Relaxed crystal structures

MnPdO4 (I41md), relaxed in r2SCAN:
{"group": "I4_1md", "cell": {"a": 6.3, "c": 5.971}, "sites": [["Pd", "4a", 0, 0, 0], ["Mn", "4a", 0, 0, 0.4957], ["O", "8b", 0, 0.3031, 0.5104], ["O", "8b", 0, 0.3101, 0.988]]}

MnTaO4 (P21/c), relaxed in r2SCAN:
{"group": "P2_1/c", "cell": {"a": 5.428, "b": 4.635, "c": 5.7, "beta": 112.09}, "sites": [["Mn", "2a", 0, 0, 0], ["Ta", "2d", 0.5, 0, 0.5], ["O", "4e", 0.1695, 0.2107, 0.3874], ["O", "4e", 0.3451, 0.6986, 0.6643]]}

MnSbO4 (P21/c), relaxed in r2SCAN:
{"group": "P2_1/c", "cell": {"a": 5.459, "b": 4.569, "c": 5.631, "beta": 110.77}, "sites": [["Mn", "2a", 0, 0, 0], ["Sb", "2d", 0.5, 0, 0.5], ["O", "4e", 0.1621, 0.2027, 0.3667], ["O", "4e", 0.3457, 0.7019, 0.6647]]}

MnPdO4 (Fdd2), relaxed in r2SCAN:
{"group": "Fdd2", "cell": {"a": 9.108, "b": 8.673, "c": 5.945}, "sites": [["Pd", "8a", 0, 0, 0], ["Mn", "8a", 0, 0, 0.497], ["O", "16b", 0.1634, 0.1385, 0.5117], ["O", "16b", 0.1727, 0.1355, 0.9888]]}
